Relaxed structures: P63/mmc WSe2(0001) on Fm-3m Li2O(111)

1 cell of WSe2(0001) on 1 of Li2O(111), with [2-1-10] along [10-1]; the film is strained by −2.2% and −2.2% in the plane and +1.5% along its normal. The learned potential PET-MAD placed the film on the substrate, for up to three pairs of terminations. DFT then relaxed up to 6 Å on each side of the interface, with the rest of the substrate held and the rest of the film rigid, and the same atoms of each slab alone.

The interface (14 Li, 7 O, 8 Se and 4 W atoms), relaxed in r2SCAN+rVV10:
33
Lattice="3.2277 0 0 -1.6139 2.7953 0 0 0 56" pbc="T T F"
Li 0.002 1.861 6.574
O -1.611 2.794 7.201
Li 1.618 0.932 7.859
Li 1.614 2.793 9.171
O 1.619 0.931 9.828
Li 0.001 1.862 10.475
Li 1.614 0.932 11.78
O 0 1.864 12.439
Li 0 0 13.098
Li 0 1.864 14.416
O 0 0 15.075
Li 1.614 0.932 15.733
Li 0 0 17.051
O 1.614 0.932 17.71
Li 0 1.864 18.369
Li 1.614 0.931 19.678
O 0 1.863 20.331
Li 1.614 2.795 20.987
Li 0 1.863 22.306
O 1.613 2.794 22.957
Li 1.612 0.93 23.599
Se -0.01 1.85 26.104
W 1.604 0.918 27.796
Se -0.01 1.85 29.488
Se 1.601 0.914 32.729
W -0.013 1.846 34.421
Se 1.601 0.914 36.112
Se -0.02 1.845 39.366
W 1.594 0.914 41.058
Se -0.02 1.846 42.749
Se 1.593 0.901 46.068
W -0.021 1.834 47.756
Se 1.596 0.902 49.447

The strained slab of P63/mmc WSe2(0001) alone (8 Se and 4 W atoms), relaxed in r2SCAN+rVV10:
12
Lattice="3.2277 0 0 -1.6139 2.7953 0 0 0 38.4" pbc="T T F"
Se -0.008 1.847 7.493
W 1.604 0.915 9.184
Se -0.01 1.846 10.874
Se 1.6 0.91 14.189
W -0.014 1.841 15.881
Se 1.6 0.91 17.572
Se -0.021 1.841 20.826
W 1.592 0.91 22.518
Se -0.021 1.841 24.209
Se 1.591 0.897 27.528
W -0.022 1.829 29.216
Se 1.595 0.897 30.907
